Relaxed structures from a DFT study of these cases:
- bulk polar (Pca21) Hf0.5Zr0.5O2; ordered alloy, stress-free
- bulk bcc V; stress-free
- a shorted capacitor of polar (Pca21) Hf0.5Zr0.5O2 (111) between V(111) electrodes; 6 cation planes thick, ordered alloy, bcc V strained to fit the film, abrupt single-domain model

They can include metastable forms, forms that only their symmetry keeps from distorting, and reference structures, such as a clean host or a free molecule. Many lattices were held, and may come from another functional. Learned potentials proposed many of the starting structures, and made any amorphous part.

A periodic stack of film and electrode (12 Hf, 48 O, 30 V and 12 Zr atoms), relaxed in r2SCAN+rVV10 with its third lattice vector free:
102
Lattice="-3.4862 6.227 0 -7.2698 0 0 -2.6535 1.0348 27.0625" pbc="T T T"
Hf -8.873 3.226 0.058
O -3.359 1.993 0.494
O -7.001 3.1 0.899
O -9.045 5.301 0.861
O -0.654 0.433 1.639
O -4.573 3.748 1.967
O -6.83 6.232 2.1
O -9.12 3.207 2.223
O -5.47 1.193 2.671
Hf -3.511 2.044 2.75
Zr -7.279 2.114 2.836
Zr -8.671 5.271 2.949
Hf -5.158 5.368 3.051
O -6.934 4.117 3.48
O -1.73 1.225 3.784
O -3.213 5.134 3.856
O -4.086 2.532 4.624
O -8.075 5.859 4.923
O -6.817 2.126 5.03
O -5.344 5.341 5.181
O -8.957 3.309 5.656
Hf -7.009 4.155 5.697
Zr -3.498 4.23 5.811
Zr -1.396 1.181 5.896
Hf -5.155 1.261 5.999
O -10.426 6.241 6.426
O -5.222 3.348 6.736
O -3.208 1.02 6.809
O -7.575 4.652 7.58
O -8.072 1.753 7.873
O -3.035 4.249 7.989
O -5.344 1.235 8.129
O -5.171 5.427 8.606
Hf -10.497 6.277 8.647
Zr -6.982 6.348 8.756
Zr -4.885 3.301 8.857
Hf -8.639 3.382 8.953
O -3.155 2.133 9.377
O -8.711 5.471 9.685
O -6.697 3.139 9.766
O -7.58 0.536 10.535
O -4.303 3.87 10.834
O -6.516 6.352 10.937
O -8.829 3.354 11.079
O -5.167 1.322 11.555
Hf -3.215 2.162 11.6
Zr -6.996 2.222 11.714
Zr -8.378 5.441 11.796
Hf -4.859 5.503 11.912
O -6.669 4.233 12.376
O -8.715 1.372 12.66
O -10.174 5.253 12.704
O -3.75 2.655 13.476
O -7.73 6.007 13.771
O -6.56 2.211 13.876
O -5.063 5.489 14.034
Hf -6.81 4.264 14.537
Zr -10.574 4.327 14.662
Zr -8.229 1.189 14.799
O -8.691 3.4 14.839
Hf -4.81 1.399 14.891
O -9.941 6.272 15.195
O -5.062 3.502 15.442
O -2.864 1.347 15.777
V -9.124 2.804 16.835
V -9.457 6.213 17.06
V -5.444 4.074 17.201
V -6.724 6.547 17.449
V -6.922 2.222 17.803
V -10.439 4.34 18.067
V -4.475 2.202 18.634
V -7.936 4.416 18.607
V -11.678 6.511 18.619
V -9.287 2.279 19.51
V -5.614 4.362 19.631
V -9.21 6.465 19.567
V -6.886 2.247 20.421
V -6.768 6.487 20.374
V -10.449 4.345 20.47
V -8.02 4.356 21.179
V -4.429 2.234 21.309
V -11.612 6.466 21.293
V -9.242 2.233 22.134
V -5.604 4.335 22.071
V -9.174 6.424 22.155
V -10.489 4.288 22.89
V -6.781 2.177 23.112
V -6.748 6.575 23.125
V -8.084 4.26 23.646
V -11.441 6.377 24
V -4.377 2.371 24.116
V -5.924 4.711 24.442
V -9.058 2.402 24.694
V -8.829 6.157 24.744
O -10.629 5.772 25.709
O -3.608 2.638 25.954
O -5.984 5.156 26.32
O -8.345 2.241 26.551
O -8.227 6.314 26.719
Hf -6.246 7.133 26.831
Zr -6.579 1.09 27.041
Zr -7.798 4.187 27.057
